Relaxed crystal structures

Zn3AlAsTe3 (R3m), relaxed in r2SCAN+rVV10:
{"group": "R3m", "cell": {"a": 8.48, "c": 10.317}, "sites": [["Al", "3a", 0, 0, 0.008], ["As", "3a", 0, 0, 0.2428], ["Zn", "9b", 0.1548, -0.1548, 0.3199], ["Te", "9b", 0.1662, -0.1662, 0.5771]]}
